Relaxed point defects in Sr4Li4AsSb3 (Pmc21)

Each is one defect in a periodic cell, named by the atoms that it adds and removes. Nearby atoms may have rearranged, and its site needn't be the most stable one. Unless it was free, the lattice is the bulk crystal's, which may come from another functional.

One interstitial As atom (As5Li16Sb12Sr16, charge +1), loosely relaxed in r2SCAN:
49
Lattice="0 -8.4387 -7.957 0 8.4387 -7.957 9.4784 0 -7.957" pbc="T T T"
Sr 7.183 -0.259 -19.925
Sr 9.471 -3.387 -19.743
Sb 7.106 2.919 -18.151
Sb 4.731 -1.318 -17.739
Li 7.239 -2.65 -17.147
Sr 7.09 0.346 -16.033
Sr 2.42 0.288 -15.851
Sr 4.771 3.934 -15.914
Li 4.806 -1.447 -14.593
Sb 7.15 -2.893 -14.154
Sb 2.367 -2.839 -14.129
Sb 7.122 5.595 -14.132
As 0.01 1.258 -13.809
Sb 4.806 1.364 -13.715
Li 7.223 2.827 -13.303
Li 7.218 -5.722 -13.226
Li 2.292 2.722 -13.219
Sr 2.31 -0.258 -11.966
Sr 7.303 -0.334 -11.959
Sr 4.761 -3.85 -11.944
Sr 4.74 4.588 -11.933
Li 4.695 -6.988 -10.739
Li 4.785 1.463 -10.723
Li 0.004 1.485 -10.595
Sb 2.381 2.925 -10.191
Sb 2.292 -5.555 -10.14
Sb 7.165 2.895 -10.091
Li 9.469 1.125 -9.857
Sb 4.762 -1.328 -9.781
As 0.009 -1.135 -9.731
Li 7.196 -2.688 -9.258
Li 2.288 5.749 -9.262
Li 2.234 -2.649 -9.209
Sr 2.409 0.346 -8.093
Sr 7.065 0.286 -7.89
Sr 0.01 3.877 -7.917
Sr 4.716 3.935 -7.946
Sr 0 -4.701 -7.788
Li 0.014 -1.524 -6.948
Li 0.007 7.025 -6.822
Li 4.693 -1.454 -6.633
As 0.026 1.095 -6.308
Sb 2.342 -2.907 -6.201
Sb 4.688 1.358 -5.759
Li 2.282 2.824 -5.359
As 0.011 2.093 -4.102
Sr 2.178 -0.333 -4.013
Sr 0.006 -3.775 -3.871
As 0.005 -1.414 -1.728

One interstitial As atom (As5Li16Sb12Sr16, charge +3), loosely relaxed in r2SCAN:
49
Lattice="0 -8.4387 -7.957 0 8.4387 -7.957 9.4784 0 -7.957" pbc="T T T"
Sr 7.304 -0.331 -19.931
Sr 9.463 -3.724 -19.771
Sb 7.126 2.85 -18.171
Sb 4.793 -1.314 -17.768
Li 7.401 -2.584 -17.305
Sr 5.198 -4.25 -16.137
Sr 2.317 0.353 -15.995
Sr 7.205 0.306 -15.922
Sr 4.749 3.871 -15.92
Sr 9.275 3.647 -15.744
Li 9.472 6.909 -14.894
Li 4.818 -1.39 -14.591
Li 9.471 -1.48 -14.52
Sb 2.428 -2.913 -14.22
Sb 7.127 5.568 -14.158
Sb 7.182 -2.884 -14.088
As 9.4 1.109 -13.683
As 0.054 1.223 -13.728
Sb 4.714 1.321 -13.699
Li 2.276 2.683 -13.411
Li 7.269 -5.698 -13.217
Li 7.21 2.619 -13.141
Sr 4.784 4.546 -12.004
Sr 4.745 -3.904 -11.91
Sr 7.158 -0.39 -11.911
Sr 2.332 -0.321 -11.938
Li 0.024 1.444 -10.659
Li 4.715 -6.988 -10.576
Li 4.788 1.442 -10.644
Sb 7.211 2.866 -10.229
Sb 2.332 -5.541 -10.145
Sb 2.441 2.914 -10.052
As 0.039 -1.25 -9.852
Sb 4.731 -1.338 -9.738
Li 2.266 -2.756 -9.269
Li 7.204 -2.69 -9.231
Li 2.238 5.738 -9.231
Sr 2.182 0.12 -8.008
Sr 7.221 0.339 -8.034
Sr 0.02 -4.698 -7.83
As 2.668 3.002 -7.182
Li 4.733 -1.494 -6.786
Sb 2.348 -2.927 -6.17
Sb 4.64 1.504 -5.872
Li 1.988 2.433 -4.86
Sr 2.265 -0.468 -3.971
Sr 0.009 -3.745 -3.806
Li 0.014 1.399 -2.757
As 0.016 -1.283 -1.773

One interstitial As atom (As5Li16Sb12Sr16, charge -1), loosely relaxed in r2SCAN:
49
Lattice="0 -8.4387 -7.957 0 8.4387 -7.957 9.4784 0 -7.957" pbc="T T T"
As 9.472 1.331 -21.815
Sr 6.832 -0.267 -20.094
Sr 9.474 -3.66 -19.629
Li 9.477 1.725 -19.107
Sb 7.122 2.952 -18.189
Sb 4.74 -1.342 -17.747
Li 7.087 -2.865 -17.076
As 9.469 -1.968 -16.942
Sr 7.383 0.26 -16.177
Sr 2.164 0.252 -15.999
Sr 4.809 3.872 -15.948
Sr 9.474 -4.746 -15.784
Li 4.805 -1.429 -14.799
Li 9.477 -1.458 -14.433
Sb 2.331 -2.863 -14.206
Sb 7.152 5.562 -14.188
Sb 7.062 -2.941 -14.081
Sb 4.838 1.347 -13.9
Li 0.013 -1.304 -13.777
Li 7.198 -5.716 -13.287
Li 2.291 2.713 -13.288
Li 7.301 2.699 -13.312
Sr 2.676 -0.277 -12.134
Sr 4.689 -3.931 -11.976
Sr 7.15 -0.314 -12.046
Sr 4.79 4.49 -11.971
As 0.014 -0.657 -10.977
Li 9.474 1.461 -10.836
Li 4.703 -6.972 -10.573
Li 4.76 1.457 -10.511
Sb 2.354 -5.596 -10.19
Sb 7.122 2.832 -10.177
Sb 2.355 2.949 -10.222
Sb 4.737 -1.357 -9.773
Li 7.212 -2.695 -9.365
Li 2.259 5.75 -9.358
Li 2.362 -2.88 -9.113
Sr 2.096 0.257 -8.207
Sr 7.323 0.241 -8.041
Sr 4.666 3.878 -7.979
Sr 0 3.85 -7.881
Li 4.69 -1.439 -6.822
Sb 2.413 -2.948 -6.129
As 0.002 1.259 -5.901
Sb 4.64 1.345 -5.93
Li 2.184 2.701 -5.344
Sr 2.32 -0.321 -4.095
Sr 0 -3.697 -3.919
As 0.001 -1.242 -2.028

One interstitial As atom (As5Li16Sb12Sr16, charge -3), loosely relaxed in r2SCAN:
49
Lattice="0 -8.4387 -7.957 0 8.4387 -7.957 9.4784 0 -7.957" pbc="T T T"
As 9.378 1.695 -21.6
Sr 7.268 -0.324 -19.954
Li 9.362 1.679 -18.816
Sb 6.996 2.991 -18.192
Sb 4.74 -1.295 -17.69
As 9.45 -1.136 -17.651
Li 7.261 -2.59 -17.236
Sr 7.081 0.345 -15.921
Sr 4.752 3.974 -15.934
Sr 9.461 -4.531 -15.802
Sr 2.196 0.523 -15.779
Sr 9.264 3.265 -15.84
Li 9.449 -1.395 -14.724
Li 4.603 -1.328 -14.638
Sb 7.052 -2.779 -14.163
Sb 7.235 5.534 -14.163
As 2.295 -1.585 -13.672
As 9.423 1.031 -13.654
Sb 4.803 1.495 -13.706
Li 2.274 2.83 -13.236
Li 7.082 -5.609 -13.148
Li 7.325 2.725 -13.108
Sr 4.45 -3.633 -12.112
Sr 0.271 -3.457 -11.975
Sr 4.776 4.58 -11.968
Sr 9.459 -3.748 -11.875
Sr 7.185 -0.339 -11.924
Sr 2.313 0.106 -11.567
Li 4.7 -6.914 -10.77
Li 4.871 1.548 -10.676
Sb 2.328 -5.436 -10.151
Sb 7.263 2.944 -10.215
Sb 2.369 3.037 -10.243
Sb 4.802 -1.211 -9.661
Li 7.29 -2.659 -9.195
Li 2.253 -2.524 -9.16
Li 2.263 5.666 -9.14
Sr 4.951 3.76 -8.043
Sr 7.362 0.362 -7.902
Sr 2.319 0.522 -7.858
Li 0.267 6.373 -7.17
Li 4.818 -1.417 -6.712
Sb 2.291 4.316 -6.645
Sb 2.362 -2.832 -6.212
Sb 4.822 1.217 -5.711
Li 2.18 2.352 -5.008
Sr 2.305 -0.492 -3.929
Li 0.052 1.54 -2.882
As 0.048 -1.224 -1.798

One interstitial As atom (As5Li16Sb12Sr16, charge +2, atomic moments summing to 0.5 μB), loosely relaxed in r2SCAN:
49
Lattice="0 -8.4387 -7.957 0 8.4387 -7.957 9.4784 0 -7.957" pbc="T T T"
Sr 7.27 -0.331 -19.943
Sr 9.477 -3.714 -19.772
Sb 7.128 2.857 -18.14
Sb 4.791 -1.318 -17.754
Li 7.407 -2.58 -17.323
Sr 5.236 -4.247 -16.135
Sr 2.306 0.359 -15.995
Sr 7.203 0.302 -15.921
Sr 4.745 3.868 -15.929
Sr 9.303 3.613 -15.719
Li 9.457 6.919 -14.878
Li 4.799 -1.392 -14.586
Li 9.469 -1.483 -14.526
Sb 2.383 -2.861 -14.186
Sb 7.19 -2.893 -14.079
Sb 7.132 5.552 -14.148
As 9.38 1.087 -13.676
As 0.036 1.225 -13.744
Sb 4.712 1.324 -13.701
Li 2.264 2.686 -13.363
Li 7.262 -5.723 -13.2
Li 7.22 2.61 -13.142
Sr 4.782 4.543 -12.014
Sr 4.741 -3.921 -11.93
Sr 7.162 -0.394 -11.908
Sr 2.319 -0.319 -11.935
Sr 9.475 -3.746 -11.753
Li 0.008 1.45 -10.685
Li 4.72 -6.998 -10.623
Li 4.78 1.448 -10.637
Sb 2.329 -5.546 -10.165
Sb 7.226 2.865 -10.235
Sb 2.412 2.918 -10.111
As 0.039 -1.237 -9.846
Sb 4.724 -1.341 -9.738
Li 2.261 -2.729 -9.255
Li 7.213 -2.698 -9.208
Li 2.248 5.722 -9.2
Sr 2.178 0.188 -7.977
Sr 7.208 0.342 -8.027
Sr 0.027 -4.705 -7.83
As 2.761 3.091 -7.239
Li 4.731 -1.484 -6.772
Sb 2.342 -2.93 -6.175
Sb 4.678 1.405 -5.802
Li 2 2.414 -4.955
Sr 2.273 -0.472 -3.954
Li 0.016 1.403 -2.802
As 0.015 -1.285 -1.772

One interstitial As atom (As5Li16Sb12Sr16, charge -2, atomic moments summing to 0.3 μB), loosely relaxed in r2SCAN:
49
Lattice="0 -8.4387 -7.957 0 8.4387 -7.957 9.4784 0 -7.957" pbc="T T T"
As 9.405 1.675 -21.595
Sr 7.272 -0.308 -19.946
Li 9.367 1.66 -18.809
Sb 7.002 2.979 -18.186
Sb 4.726 -1.305 -17.679
As 9.459 -1.114 -17.645
Li 7.262 -2.605 -17.243
Sr 4.745 3.963 -15.952
Sr 7.069 0.319 -15.922
Sr 9.257 3.304 -15.859
Sr 9.472 -4.552 -15.805
Sr 2.214 0.508 -15.806
Li 9.456 -1.398 -14.726
Li 4.58 -1.373 -14.626
Sb 7.05 -2.805 -14.157
Sb 7.229 5.535 -14.164
As 9.432 1.047 -13.664
Sb 4.815 1.501 -13.699
As 2.245 -1.633 -13.626
Li 2.286 2.849 -13.231
Li 7.097 -5.612 -13.144
Li 7.332 2.728 -13.103
Sr 4.459 -3.655 -12.076
Sr 4.784 4.59 -11.959
Sr 9.453 -3.751 -11.86
Sr 0.257 -3.463 -11.948
Sr 7.185 -0.338 -11.928
Sr 2.331 0.116 -11.569
Li 4.701 -6.916 -10.77
Li 4.88 1.561 -10.683
Sb 2.331 -5.448 -10.152
Sb 2.367 3.028 -10.232
Sb 7.269 2.963 -10.213
Sb 4.805 -1.212 -9.668
Li 7.267 -2.655 -9.206
Li 2.261 -2.526 -9.177
Li 2.249 5.65 -9.18
Sr 4.951 3.757 -8.052
Sr 7.367 0.368 -7.907
Sr 2.328 0.503 -7.869
Li 0.236 6.421 -7.161
Li 4.82 -1.416 -6.728
Sb 2.3 4.383 -6.657
Sb 2.366 -2.829 -6.212
Sb 4.813 1.233 -5.718
Li 2.176 2.373 -5.022
Sr 2.305 -0.47 -3.916
Li 0.046 1.544 -2.887
As 0.04 -1.227 -1.795

One interstitial Sb atom (As4Li16Sb13Sr16, charge +1), relaxed in r2SCAN:
49
Lattice="0 -8.4387 -7.957 0 8.4387 -7.957 9.4784 0 -7.957" pbc="T T T"
Sb 9.471 1.675 -21.527
Sr 7.129 -0.281 -19.776
Li 9.467 1.52 -18.55
Sb 7.099 2.934 -18.062
Sb 4.712 -1.277 -17.671
As 9.472 -1.197 -17.547
Li 7.158 -2.617 -17.114
Sr 2.182 0.376 -15.962
Sr 7.134 0.357 -15.877
Sr 4.687 3.896 -15.913
Sr 9.474 3.46 -15.74
Li 4.687 -1.387 -14.679
Li 9.475 -1.383 -14.642
Sb 2.302 -2.875 -14.243
Sb 7.2 5.515 -14.216
Sb 7.076 -2.863 -14.107
As 0.021 -1.061 -13.759
Sb 4.723 1.383 -13.703
Li 7.031 -5.587 -13.113
Li 7.285 2.706 -13.104
Li 2.451 2.847 -13.138
Sr 7.16 -0.312 -11.976
Sr 4.686 -3.808 -11.9
Sr 4.791 4.617 -11.895
Sr 2.355 -0.255 -11.79
Sr 0.007 -3.545 -11.739
Li 9.475 1.573 -10.863
Li 4.69 -6.917 -10.666
Li 4.789 1.521 -10.65
Sb 2.324 -5.456 -10.163
Sb 7.159 2.976 -10.152
Sb 2.381 2.931 -10.105
As 9.477 -1.153 -10.021
Sb 4.774 -1.274 -9.707
Li 7.181 -2.713 -9.334
Li 2.305 5.729 -9.33
Li 2.303 -2.605 -9.153
Sr 7.3 0.359 -7.995
Sr 0.004 -4.434 -7.926
Sr 2.336 0.357 -7.91
Sr 4.792 3.869 -7.939
Li 0.013 6.351 -7.859
Li 4.787 -1.387 -6.715
Sb 2.397 -2.835 -6.16
As 0.003 1.229 -5.731
Sb 4.749 1.356 -5.728
Li 2.216 2.681 -5.138
Sr 2.321 -0.316 -4.009
Sr 0.006 -3.725 -3.856

One interstitial Sb atom (As4Li16Sb13Sr16, charge +3), loosely relaxed in r2SCAN:
49
Lattice="0 -8.4387 -7.957 0 8.4387 -7.957 9.4784 0 -7.957" pbc="T T T"
As 9.446 1.345 -21.765
Sr 7.198 -0.285 -19.946
Sr 9.477 -3.745 -19.773
Li 9.381 1.58 -18.488
Sb 7.12 2.961 -18.112
Sb 4.738 -1.261 -17.854
As 9.421 -1.228 -17.699
Li 7.179 -2.651 -17.268
Sr 7.184 0.392 -15.974
Sr 4.741 4.036 -15.982
Sr 2.31 0.385 -15.949
Sr 9.449 3.82 -15.852
Li 4.74 -1.79 -15.341
Li 9.468 7.027 -14.797
Sb 2.376 -2.847 -14.162
Sb 7.115 -2.811 -14.197
Sb 7.127 5.599 -14.181
Sb 4.74 1.524 -13.719
Li 7.3 2.8 -13.254
Li 7.249 -5.745 -13.207
Li 2.184 2.797 -13.195
Sb 4.78 -1.133 -12.792
Sr 4.738 -4.141 -11.922
Sr 1.854 -0.176 -11.907
Sr 7.647 -0.113 -11.878
Sr 4.747 4.616 -11.919
Sr 9.469 -3.692 -11.811
Li 4.726 1.477 -10.721
Li 4.738 -6.999 -10.633
Sb 2.325 2.931 -10.196
Sb 7.16 2.917 -10.183
Sb 2.362 -5.492 -10.132
Sb 4.729 -1.26 -9.796
Li 2.202 -2.632 -9.273
Li 7.255 -2.624 -9.267
Li 2.305 5.783 -9.303
Sr 2.275 0.404 -7.983
Sr 7.187 0.387 -7.958
Sr 4.737 3.731 -8.016
Sr 0.024 -4.625 -7.851
Li 0.01 -1.392 -6.831
Li 4.734 -1.379 -6.471
Sb 2.346 -2.842 -6.215
As 0.026 1.368 -5.882
Sb 4.737 1.357 -5.772
Li 2.248 2.71 -5.274
Sr 2.285 -0.266 -4.03
Li 0.105 1.557 -2.448
As 0.057 -1.239 -1.758

One interstitial Sb atom (As4Li16Sb13Sr16, charge -1), relaxed in r2SCAN:
49
Lattice="0 -8.4387 -7.957 0 8.4387 -7.957 9.4784 0 -7.957" pbc="T T T"
As 9.471 1.246 -21.641
Sr 7.178 -0.279 -19.892
Li 9.475 1.666 -18.833
Sb 7.169 3.025 -18.133
Sb 4.795 -1.234 -17.656
Li 7.195 -2.674 -17.165
Sr 2.345 0.385 -15.869
Sr 4.799 3.863 -15.883
Sr 7.378 0.424 -15.844
Li 9.47 -1.984 -15.473
Li 4.831 -1.404 -14.687
Li 0.001 -1.317 -14.608
Sb 7.091 -3.042 -14.212
Sb 2.402 -2.746 -14.115
Sb 7.071 5.669 -14.11
Sb 4.768 1.348 -13.699
Sb 9.409 2.095 -13.681
Li 7.234 -5.711 -13.148
Li 2.254 2.721 -13.145
Li 6.977 2.968 -13.102
Sr 4.804 -3.771 -11.918
Sr 2.302 -0.276 -11.923
Sr 7.16 -0.263 -11.944
Sr 4.665 4.69 -11.919
Sr 0.004 -3.657 -11.792
Li 4.794 -6.881 -10.653
Li 4.711 1.55 -10.681
Li 9.472 1.545 -10.627
Sb 2.319 3.022 -10.181
Sb 2.386 -5.484 -10.119
Sb 7.097 2.968 -10.11
As 0.003 -1.171 -9.889
Sb 4.705 -1.227 -9.725
Li 2.292 -2.675 -9.212
Li 7.123 -2.566 -9.216
Li 2.341 5.883 -9.205
Sr 0.003 4.19 -8.031
Sr 2.139 0.426 -7.909
Sr 7.126 0.379 -7.931
Sr 4.689 3.894 -7.934
Sr 0.001 -4.913 -7.782
Li 4.648 -1.418 -6.743
Sb 2.394 -3.058 -6.267
As 0.138 -0.469 -5.726
Sb 4.71 1.365 -5.744
Li 2.444 2.949 -5.204
Sr 0.007 -3.392 -3.948
Sr 2.403 -0.226 -3.898
As 0.001 -1.161 -1.628

One interstitial Sb atom (As4Li16Sb13Sr16, charge -3), loosely relaxed in r2SCAN:
49
Lattice="0 -8.4387 -7.957 0 8.4387 -7.957 9.4784 0 -7.957" pbc="T T T"
As 9.364 1.71 -21.609
Sr 7.31 -0.343 -19.967
Li 9.348 1.737 -18.87
Sb 6.989 3.01 -18.214
Sb 4.764 -1.289 -17.711
As 9.448 -1.139 -17.625
Li 7.266 -2.573 -17.223
Sr 7.101 0.381 -15.943
Sr 2.196 0.597 -15.863
Sr 9.212 3.236 -15.851
Sr 4.748 3.967 -15.929
Sr 9.462 -4.531 -15.811
Li 9.445 -1.4 -14.731
Li 4.752 -1.265 -14.725
Sb 7.062 -2.777 -14.173
Sb 7.226 5.514 -14.168
Sb 2.337 -1.593 -13.711
Sb 4.808 1.507 -13.718
As 9.414 1.01 -13.635
Li 7.082 -5.609 -13.156
Li 2.265 2.8 -13.231
Li 7.315 2.715 -13.111
Sr 4.469 -3.672 -12.098
Sr 0.231 -3.517 -11.955
Sr 4.781 4.576 -11.983
Sr 9.453 -3.721 -11.877
Sr 7.154 -0.334 -11.929
Sr 2.304 0.13 -11.448
Li 4.707 -6.926 -10.779
Li 4.874 1.567 -10.672
Sb 7.258 2.953 -10.21
Sb 2.36 3.081 -10.246
Sb 2.332 -5.416 -10.147
Sb 4.802 -1.2 -9.642
Li 7.276 -2.646 -9.199
Li 2.258 -2.519 -9.164
Li 2.267 5.705 -9.032
Sr 4.95 3.806 -8.035
Sr 7.355 0.389 -7.906
Sr 2.32 0.549 -7.814
Li 0.167 6.372 -7.24
Li 4.829 -1.422 -6.712
Sb 2.266 4.143 -6.621
Sb 2.363 -2.833 -6.217
Sb 4.832 1.203 -5.701
Li 2.176 2.294 -4.91
Sr 2.311 -0.528 -3.919
Li 0.044 1.512 -2.871
As 0.029 -1.205 -1.817

One interstitial Sb atom (As4Li16Sb13Sr16, charge +2, atomic moments summing to 0.5 μB), loosely relaxed in r2SCAN:
49
Lattice="0 -8.4387 -7.957 0 8.4387 -7.957 9.4784 0 -7.957" pbc="T T T"
As 9.441 1.333 -21.778
Sr 7.192 -0.295 -19.937
Sr 9.475 -3.754 -19.805
Li 9.389 1.569 -18.543
Sb 7.105 2.964 -18.13
Sb 4.736 -1.273 -17.772
As 9.412 -1.232 -17.72
Li 7.192 -2.667 -17.218
Sr 7.176 0.383 -15.969
Sr 4.741 4.035 -15.989
Sr 2.314 0.372 -15.934
Sr 9.448 3.799 -15.862
Li 4.715 -1.769 -15.127
Li 9.473 6.976 -14.825
Sb 2.307 -2.928 -14.208
Sb 7.152 -2.886 -14.218
Sb 7.115 5.608 -14.187
Sb 4.723 1.598 -13.755
Li 7.279 2.794 -13.262
Li 7.241 -5.726 -13.221
Li 2.192 2.781 -13.193
Sb 4.847 -0.902 -12.574
Sr 4.711 -4.036 -12
Sr 1.837 -0.269 -11.978
Sr 7.744 -0.153 -11.931
Sr 4.745 4.624 -11.935
Sr 9.473 -3.704 -11.83
Li 4.74 -6.971 -10.653
Li 4.733 1.494 -10.729
Sb 2.328 2.923 -10.226
Sb 7.161 2.903 -10.201
Sb 2.369 -5.491 -10.145
Sb 4.72 -1.244 -9.687
Li 2.182 -2.629 -9.266
Li 7.263 -2.617 -9.269
Li 2.288 5.767 -9.25
Sr 2.256 0.413 -8
Sr 7.199 0.39 -7.956
Sr 4.731 3.762 -8.02
Sr 0.027 -4.647 -7.848
Li 0.002 -1.435 -6.87
Li 4.732 -1.367 -6.491
Sb 2.349 -2.831 -6.218
As 0.04 1.352 -5.921
Sb 4.733 1.357 -5.769
Li 2.236 2.719 -5.316
Sr 2.304 -0.262 -4.021
Li 0.107 1.547 -2.418
As 0.074 -1.24 -1.766

One interstitial Sb atom (As4Li16Sb13Sr16, charge -2, atomic moments summing to 0.3 μB), loosely relaxed in r2SCAN:
49
Lattice="0 -8.4387 -7.957 0 8.4387 -7.957 9.4784 0 -7.957" pbc="T T T"
As 9.396 1.688 -21.603
Sr 7.302 -0.328 -19.973
Li 9.351 1.716 -18.865
Sb 6.986 2.993 -18.207
Sb 4.75 -1.297 -17.686
As 9.46 -1.109 -17.631
Li 7.271 -2.588 -17.23
Sr 7.104 0.347 -15.936
Sr 2.215 0.582 -15.876
Sr 9.178 3.27 -15.868
Sr 4.747 3.97 -15.943
Sr 9.463 -4.537 -15.788
Li 9.462 -1.398 -14.73
Li 4.745 -1.268 -14.693
Sb 7.067 -2.8 -14.164
Sb 7.218 5.517 -14.171
Sb 2.307 -1.648 -13.719
Sb 4.825 1.515 -13.709
As 9.421 1.022 -13.645
Li 7.1 -5.615 -13.154
Li 2.28 2.833 -13.225
Li 7.321 2.716 -13.1
Sr 4.489 -3.695 -12.087
Sr 4.79 4.598 -11.983
Sr 9.447 -3.719 -11.882
Sr 0.211 -3.524 -11.938
Sr 7.161 -0.344 -11.942
Sr 2.324 0.154 -11.454
Li 4.703 -6.933 -10.777
Li 4.886 1.584 -10.682
Sb 7.265 2.971 -10.205
Sb 2.358 3.075 -10.246
Sb 2.328 -5.427 -10.144
Sb 4.801 -1.2 -9.653
Li 7.251 -2.639 -9.209
Li 2.259 -2.51 -9.173
Li 2.249 5.68 -9.057
Sr 4.964 3.81 -8.045
Sr 7.345 0.397 -7.897
Sr 2.337 0.536 -7.818
Li 0.139 6.412 -7.243
Li 4.825 -1.417 -6.724
Sb 2.257 4.156 -6.611
Sb 2.369 -2.83 -6.221
Sb 4.824 1.216 -5.701
Li 2.169 2.297 -4.905
Sr 2.306 -0.525 -3.919
Li 0.034 1.514 -2.876
As 0.021 -1.211 -1.81

One interstitial Sr atom (As4Li16Sb12Sr17, charge +2), loosely relaxed in r2SCAN:
49
Lattice="0 -8.4387 -7.957 0 8.4387 -7.957 9.4784 0 -7.957" pbc="T T T"
Sr 7.261 -0.29 -19.993
Sb 7.163 2.912 -18.208
Sb 4.845 -1.374 -17.765
Li 7.238 -2.673 -17.226
Sr 7.22 0.333 -16.045
Sr 4.788 3.911 -15.963
Sr 2.643 0.245 -15.916
Li 4.84 -1.521 -14.692
Sb 2.38 -2.855 -14.202
Sb 7.151 -2.906 -14.18
Sb 7.154 5.574 -14.201
As 0.026 1.264 -14.014
Sb 4.805 1.355 -13.748
Li 7.255 2.719 -13.46
Li 7.28 -5.738 -13.332
Li 2.261 2.712 -13.33
Sr 4.72 -3.95 -12.004
Sr 6.89 -0.517 -12.042
Sr 2.272 -0.279 -12.036
Sr 4.812 4.483 -11.985
Sr 0.024 -3.573 -11.881
Li 4.803 -6.982 -10.71
Li 4.722 1.457 -10.704
Li 0.025 1.462 -10.506
Sb 2.368 2.916 -10.247
Sb 2.378 -5.548 -10.108
Sb 7.145 2.898 -10.098
Sb 4.685 -1.384 -9.813
As 0.024 -1.246 -9.843
Li 2.27 -2.667 -9.274
Li 7.203 -2.711 -9.286
Li 2.319 5.731 -9.278
Li 0.029 -7.322 -8.577
Sr 2.322 0.339 -8.087
Sr 6.888 0.24 -7.955
Sr 0.033 3.872 -7.964
Sr 4.732 3.891 -7.995
Sr 0.02 -4.45 -7.858
Li 0.032 7.058 -6.873
Li 4.705 -1.513 -6.702
Li 0.033 -1.366 -6.661
Sb 2.386 -2.904 -6.219
As 0.032 1.314 -6.211
Sb 4.729 1.343 -5.786
Li 2.28 2.703 -5.47
Sr 2.617 -0.506 -4.076
Sr 0.025 -3.73 -3.903
Sr 0.013 1.287 -3.353
As 0.019 -1.29 -1.823

As in place of one Li atom (As5Li15Sb12Sr16, charge -2), loosely relaxed in r2SCAN:
48
Lattice="0 -8.4387 -7.957 0 8.4387 -7.957 9.4784 0 -7.957" pbc="T T T"
As 9.47 1.239 -21.747
Sr 7.19 -0.383 -19.935
Li 9.471 1.523 -18.846
Sb 7.165 2.87 -18.121
Sb 4.758 -1.342 -17.691
Li 7.173 -2.755 -17.229
Sr 7.456 0.16 -15.857
Sr 2.29 0.346 -15.925
Sr 4.803 3.77 -15.888
Sr 9.467 3.856 -15.866
Sr 9.475 -4.561 -15.764
Li 4.769 -1.503 -14.698
Li 9.473 6.989 -14.698
Sb 2.355 -2.875 -14.156
Sb 6.983 -3.117 -14.147
Sb 7.102 5.541 -14.148
Sb 4.772 1.237 -13.731
As 9.417 1.84 -13.569
Li 7.218 -5.793 -13.196
Li 2.261 2.644 -13.197
Li 7.088 2.781 -13.185
Sr 2.286 -0.379 -11.974
Sr 7.234 -0.366 -12.011
Sr 4.759 -3.904 -11.934
Sr -0.001 -3.826 -11.888
Sr 9.473 -3.526 -11.909
Sr 4.704 4.545 -11.933
Li 4.76 -7.022 -10.684
Li 4.727 1.418 -10.708
Li 9.465 1.518 -10.683
Sb 2.309 2.877 -10.17
Sb 2.375 -5.561 -10.134
Sb 7.098 2.904 -10.127
As 0.004 -1.339 -10.014
Sb 4.736 -1.332 -9.763
As 9.475 -1.251 -9.647
Li 2.3 -2.755 -9.276
Li 7.179 -2.68 -9.213
Li 2.276 5.766 -9.203
Sr 2.096 0.176 -7.966
Sr 7.179 0.348 -7.979
Sr 4.675 3.801 -7.937
Li 4.702 -1.509 -6.758
Sb 2.481 -3.114 -6.206
As 0.109 -0.628 -5.897
Sb 4.694 1.243 -5.781
Li 2.345 2.737 -5.258
Sr 2.306 -0.354 -3.98

As in place of one Li atom (As5Li15Sb12Sr16, charge -4), loosely relaxed in r2SCAN:
48
Lattice="0 -8.4387 -7.957 0 8.4387 -7.957 9.4784 0 -7.957" pbc="T T T"
As 9.477 1.315 -21.734
Sr 7.179 -0.346 -19.94
Li 9.476 1.507 -18.825
Sb 7.171 2.832 -18.128
Sb 4.712 -1.32 -17.714
Li 7.076 -2.766 -17.266
Sr 2.265 0.401 -15.941
Sr 4.877 3.711 -15.916
Sr 7.51 0.073 -15.771
Sr 9.47 3.839 -15.811
Sr 9.476 -4.206 -15.692
Li 4.722 -1.511 -14.723
Sb 2.336 -2.847 -14.17
Sb 7.125 5.624 -14.174
Sb 6.823 -3.142 -14.136
Sb 4.807 1.202 -13.744
As 9.461 1.861 -13.567
Li 7.161 -5.76 -13.225
Li 2.347 2.664 -13.231
Li 7.169 2.792 -13.207
Sr 7.329 -0.386 -12.068
Sr 2.301 -0.357 -11.995
Sr 4.719 -3.88 -11.904
Sr 0.006 -3.814 -11.912
Sr 4.758 4.555 -11.9
Li 4.693 -7.041 -10.733
Li 4.773 1.41 -10.728
Li 9.472 1.582 -10.689
Sb 2.307 2.843 -10.16
Sb 2.37 -5.521 -10.129
Sb 7.117 2.924 -10.124
As 0.004 -1.344 -10.016
Sb 4.766 -1.295 -9.777
Li 2.411 -2.765 -9.296
Li 7.203 -2.66 -9.243
Li 2.253 5.774 -9.229
Sr 7.219 0.388 -7.98
Sr 4.622 3.752 -7.952
Sr 1.981 0.092 -7.837
Li 4.749 -1.503 -6.784
Li 0.016 7.018 -6.728
Sb 2.703 -3.176 -6.195
As 0.028 -1.398 -6.024
Sb 4.668 1.246 -5.784
Li 2.303 2.761 -5.261
Sr 2.133 -0.382 -4.111
Sr 0 -3.651 -4.001
As 0.002 -1.237 -1.709
